Relaxed structures: Fm-3m MgS(100) on I-4 ZnGa2S4(100)

4 cells of MgS(100) on 1 of ZnGa2S4(100), with [001] along [010]; the film is strained by +1.9% and −0.2% in the plane and −0.3% along its normal. The learned potential PET-MAD placed the film on the substrate, for up to three pairs of terminations. DFT then relaxed up to 6 Å on each side of the interface, with the rest of the substrate held and the rest of the film rigid, and the same atoms of each slab alone.

The interface (14 Ga, 28 Mg, 56 S and 7 Zn atoms), relaxed in r2SCAN+rVV10:
105
Lattice="5.2788 0 0 0 10.3367 0 0 0 50.4" pbc="T T F"
S 1.373 1.212 6.697
S 3.924 3.956 6.81
Ga 2.604 2.518 7.938
Zn 0.304 0.399 8.421
Ga 4.95 4.748 8.533
S 1.371 3.785 9.542
S 3.95 6.545 9.45
S 1.383 8.983 9.494
S 3.9 1.396 9.557
Ga 0.016 7.769 10.85
Ga 2.666 10.332 10.841
Zn 2.616 5.214 10.876
S 1.312 1.339 12.114
S 4.01 3.832 12.153
S 1.33 6.544 12.249
S 3.907 8.981 12.187
Zn 0 0 13.492
Ga 2.639 2.584 13.492
Ga 0 5.168 13.492
S 1.26 3.813 14.829
S 3.942 6.524 14.752
S 1.38 8.981 14.795
S 3.976 1.356 14.872
Ga 2.639 0 16.132
Zn 2.639 5.168 16.132
Ga 0 7.753 16.132
S 1.302 1.356 17.391
S 4.019 3.813 17.434
S 1.337 6.524 17.512
S 3.899 8.981 17.469
Zn 0 0 18.771
Ga 2.639 2.584 18.771
Ga 0 5.168 18.771
S 3.944 6.542 20.013
S 3.97 1.34 20.149
S 1.265 3.832 20.112
S 1.379 8.972 20.067
Zn 2.648 5.221 21.392
Ga 5.267 7.766 21.402
Ga 2.626 10.318 21.416
S 1.379 1.403 22.666
S 3.907 3.794 22.719
S 1.321 6.557 22.824
S 3.906 8.968 22.765
Zn 5.051 0.361 23.833
Ga 0.279 4.793 23.755
Ga 2.669 2.512 24.307
S 1.381 3.962 25.417
S 3.795 1.065 25.484
S 1.295 1.335 28.113
S 3.914 3.968 28.09
S 1.278 6.54 28.075
S 3.938 9.068 28.098
Mg 3.948 1.359 28.182
Mg 1.266 3.935 28.241
Mg 3.916 6.522 28.299
Mg 1.299 9.106 28.297
Mg 1.292 1.354 30.697
S 3.929 1.352 30.737
Mg 3.92 3.93 30.697
Mg 1.282 6.519 30.702
Mg 3.932 9.11 30.703
S 1.282 3.942 30.752
S 3.922 6.519 30.779
S 1.291 9.1 30.778
S 1.286 1.352 33.328
Mg 3.926 1.352 33.328
Mg 1.286 3.936 33.328
S 3.926 3.936 33.328
S 1.286 6.52 33.328
Mg 3.926 6.52 33.328
Mg 1.286 9.104 33.328
S 3.926 9.104 33.328
Mg 1.286 1.352 35.912
S 3.926 1.352 35.912
S 1.286 3.936 35.912
Mg 3.926 3.936 35.912
Mg 1.286 6.52 35.912
S 3.926 6.52 35.912
S 1.286 9.104 35.912
Mg 3.926 9.104 35.912
S 1.286 1.352 38.495
Mg 3.926 1.352 38.495
Mg 1.286 3.936 38.495
S 3.926 3.936 38.495
S 1.286 6.52 38.495
Mg 3.926 6.52 38.495
Mg 1.286 9.104 38.495
S 3.926 9.104 38.495
S 3.926 1.349 41.048
S 1.286 3.933 41.048
S 3.926 6.518 41.048
S 1.286 9.102 41.048
Mg 1.289 1.351 41.124
Mg 3.929 3.935 41.124
Mg 1.289 6.519 41.124
Mg 3.929 9.103 41.124
Mg 3.926 1.351 43.546
Mg 1.286 3.935 43.546
Mg 3.926 6.519 43.546
Mg 1.286 9.104 43.546
S 1.287 1.349 43.726
S 3.926 3.933 43.726
S 1.287 6.518 43.726
S 3.926 9.102 43.726

The strained slab of Fm-3m MgS(100) alone (28 Mg and 28 S atoms), relaxed in r2SCAN+rVV10:
56
Lattice="5.2788 0 0 0 10.3367 0 0 0 28.8" pbc="T T F"
S 1.289 1.346 6.572
S 3.929 3.93 6.572
S 1.289 6.515 6.572
S 3.929 9.099 6.572
Mg 3.928 1.347 6.757
Mg 1.289 3.931 6.757
Mg 3.928 6.515 6.757
Mg 1.289 9.099 6.757
Mg 1.289 1.348 9.187
Mg 3.929 3.932 9.187
Mg 1.289 6.516 9.187
Mg 3.929 9.1 9.187
S 3.929 1.348 9.251
S 1.289 3.932 9.251
S 3.929 6.516 9.251
S 1.289 9.1 9.251
S 1.289 1.351 11.817
Mg 3.929 1.351 11.817
Mg 1.289 3.935 11.817
S 3.929 3.935 11.817
S 1.289 6.519 11.817
Mg 3.929 6.519 11.817
Mg 1.289 9.103 11.817
S 3.929 9.103 11.817
Mg 1.289 1.351 14.4
S 3.929 1.351 14.4
S 1.289 3.935 14.4
Mg 3.929 3.935 14.4
Mg 1.289 6.519 14.4
S 3.929 6.519 14.4
S 1.289 9.103 14.4
Mg 3.929 9.103 14.4
S 1.289 1.351 16.983
Mg 3.929 1.351 16.983
Mg 1.289 3.935 16.983
S 3.929 3.935 16.983
S 1.289 6.519 16.983
Mg 3.929 6.519 16.983
Mg 1.289 9.103 16.983
S 3.929 9.103 16.983
S 3.928 1.348 19.536
S 1.289 3.932 19.536
S 3.928 6.516 19.536
S 1.289 9.101 19.536
Mg 1.292 1.35 19.613
Mg 3.931 3.934 19.613
Mg 1.292 6.518 19.613
Mg 3.931 9.102 19.613
Mg 3.929 1.35 22.034
Mg 1.289 3.934 22.034
Mg 3.929 6.518 22.034
Mg 1.289 9.102 22.034
S 1.29 1.348 22.214
S 3.929 3.932 22.214
S 1.29 6.516 22.214
S 3.929 9.101 22.214
